Relaxed structures from a DFT study of TiCl4 adsorbed on bare Ge(111), with adatoms and rest atoms (2×2)

They can include metastable forms and reference structures, such as a clean host or a free molecule. Learned potentials proposed many of the starting structures, and made any amorphous part.

A slab (Cl4Ge75H12Ti), relaxed in r2SCAN+rVV10 with the first 36 atoms held:
92
Lattice="13.8561 0 0 -6.928 11.9997 0 0 0 31" pbc="T T F"
H 0.021 0.011 5.003
H 6.934 0.01 5
H 3.463 1.998 5.003
H 10.391 2.024 5.003
H 0.006 4.01 5
H 6.949 4.011 5.003
H 3.463 6.024 5.003
H 10.391 5.998 5.003
H 0.021 8.011 5.003
H 6.934 8.01 5
H -3.465 10.024 5.003
H 3.463 9.998 5.003
Ge 0 0 6.544
Ge 6.928 0 6.544
Ge 3.464 2 6.544
Ge 10.392 2 6.544
Ge 0 4 6.544
Ge 6.928 4 6.544
Ge -3.464 6 6.544
Ge 3.464 6 6.544
Ge 0 8 6.544
Ge 6.928 8 6.544
Ge -3.464 10 6.544
Ge 3.464 10 6.544
Ge 4.619 0 7.36
Ge 11.547 0 7.36
Ge 1.155 2 7.36
Ge 8.083 2 7.36
Ge -2.309 4 7.36
Ge 4.619 4 7.36
Ge 1.155 6 7.36
Ge 8.083 6 7.36
Ge -2.309 8 7.36
Ge 4.619 8 7.36
Ge -5.773 10 7.36
Ge 1.155 10 7.36
Ge 4.702 0.002 9.797
Ge 8.041 1.936 9.794
Ge 1.13 2.067 9.789
Ge -2.231 4.01 9.791
Ge 4.624 4.004 9.841
Ge 1.123 5.942 9.8
Ge 8.048 6.073 9.796
Ge -2.305 8.003 9.847
Ge 4.704 8.005 9.795
Ge 8.05 9.932 9.794
Ge 1.115 10.074 9.795
Ge 4.617 11.993 9.826
Ge 9.238 3.999 10.24
Ge 2.317 8.011 10.244
Ge -4.615 11.995 10.246
Ge 9.254 0.006 10.724
Ge 5.765 2.016 10.739
Ge 12.696 1.984 10.669
Ge 2.327 4.004 10.729
Ge -1.153 6.013 10.743
Ge 5.77 5.989 10.733
Ge -4.598 8.001 10.741
Ge -1.161 9.988 10.742
Ge 5.773 10.018 10.729
Ge 2.348 0.011 12.626
Ge 9.211 4.053 12.62
Ge 2.318 8.04 12.623
Ge -1.13 2.054 13.141
Ge 9.066 0.01 13.223
Ge 5.872 1.869 13.241
Ge 2.235 4.018 13.236
Ge 5.869 6.156 13.234
Ge 9.072 8.026 13.245
Ge 5.864 9.864 13.229
Ge -1.069 10.154 13.249
Ge -1.104 5.935 13.263
Ge 10.312 2.107 13.728
Ge 3.433 1.905 13.809
Ge 7.029 4.015 13.798
Ge 10.315 5.927 13.82
Ge 3.431 6.139 13.779
Ge 0.135 8.031 13.818
Ge 3.429 9.947 13.782
Ge -3.511 10.106 13.795
Ge -6.807 11.995 13.754
Ge -0.018 3.94 14.217
Ge 6.937 0.009 14.496
Ge 6.926 8.012 14.495
Ge 2.277 0.041 15.237
Ge 9.254 3.979 15.223
Ge 2.348 8.029 15.225
Cl 12.404 1.863 16.425
Cl 1.531 5.255 16.702
Ti -0.012 3.578 16.904
Cl 1.439 2.205 17.902
Cl -1.49 4.771 18.027

A slab (Cl4Ge75H12Ti), relaxed in r2SCAN+rVV10 with the first 36 atoms held:
92
Lattice="13.8561 0 0 -6.928 11.9997 0 0 0 31" pbc="T T F"
H 0.021 0.011 5.003
H 6.934 0.01 5
H 3.463 1.998 5.003
H 10.391 2.024 5.003
H 0.006 4.01 5
H 6.949 4.011 5.003
H 3.463 6.024 5.003
H 10.391 5.998 5.003
H 0.021 8.011 5.003
H 6.934 8.01 5
H -3.465 10.024 5.003
H 3.463 9.998 5.003
Ge 0 0 6.544
Ge 6.928 0 6.544
Ge 3.464 2 6.544
Ge 10.392 2 6.544
Ge 0 4 6.544
Ge 6.928 4 6.544
Ge -3.464 6 6.544
Ge 3.464 6 6.544
Ge 0 8 6.544
Ge 6.928 8 6.544
Ge -3.464 10 6.544
Ge 3.464 10 6.544
Ge 4.619 0 7.36
Ge 11.547 0 7.36
Ge 1.155 2 7.36
Ge 8.083 2 7.36
Ge -2.309 4 7.36
Ge 4.619 4 7.36
Ge 1.155 6 7.36
Ge 8.083 6 7.36
Ge -2.309 8 7.36
Ge 4.619 8 7.36
Ge -5.773 10 7.36
Ge 1.155 10 7.36
Ge 4.692 0.006 9.79
Ge 11.562 0.009 9.83
Ge 8.065 1.966 9.793
Ge 1.119 2.074 9.791
Ge -2.26 4.003 9.8
Ge 4.616 4.023 9.826
Ge 1.12 5.932 9.791
Ge 8.055 6.057 9.798
Ge -2.322 7.98 9.827
Ge 4.707 7.999 9.797
Ge 8.052 9.924 9.804
Ge 1.133 10.071 9.8
Ge 2.308 0.003 10.24
Ge 2.318 7.995 10.241
Ge 9.23 4.012 10.375
Ge 9.269 0.021 10.715
Ge 5.766 2.029 10.671
Ge 12.699 1.997 10.715
Ge 2.329 4 10.731
Ge -1.155 6.008 10.713
Ge 5.775 5.992 10.738
Ge -1.169 9.968 10.665
Ge 5.765 10.021 10.724
Ge -4.603 7.988 10.761
Ge 2.314 7.996 12.628
Ge -4.669 11.974 12.625
Ge 9.162 4.014 12.749
Ge 5.739 2.043 13.146
Ge -1.176 9.982 13.147
Ge 9.267 0.034 13.225
Ge -1.049 2.148 13.202
Ge 2.13 4.012 13.236
Ge -1.07 5.84 13.199
Ge 5.841 6.127 13.235
Ge 5.865 9.849 13.221
Ge 9.075 7.954 13.282
Ge 6.9 0.011 13.823
Ge 3.352 1.902 13.783
Ge 3.413 6.08 13.781
Ge 0.119 7.956 13.784
Ge 3.43 9.87 13.809
Ge -3.578 10.082 13.807
Ge -6.849 11.995 13.779
Ge 10.411 2.168 13.859
Ge 10.389 5.885 13.851
Ge 6.981 4.022 13.985
Ge -0.012 3.999 14.477
Ge 6.901 7.996 14.486
Ge 2.303 0.019 15.231
Ge 2.309 7.973 15.231
Ge 9.602 4.019 15.431
Cl -0.131 11.943 16.011
Cl 5.004 3.612 16.523
Ti 7.22 4.006 16.669
Cl 7.477 6.046 17.416
Cl 8.078 2.519 18.054
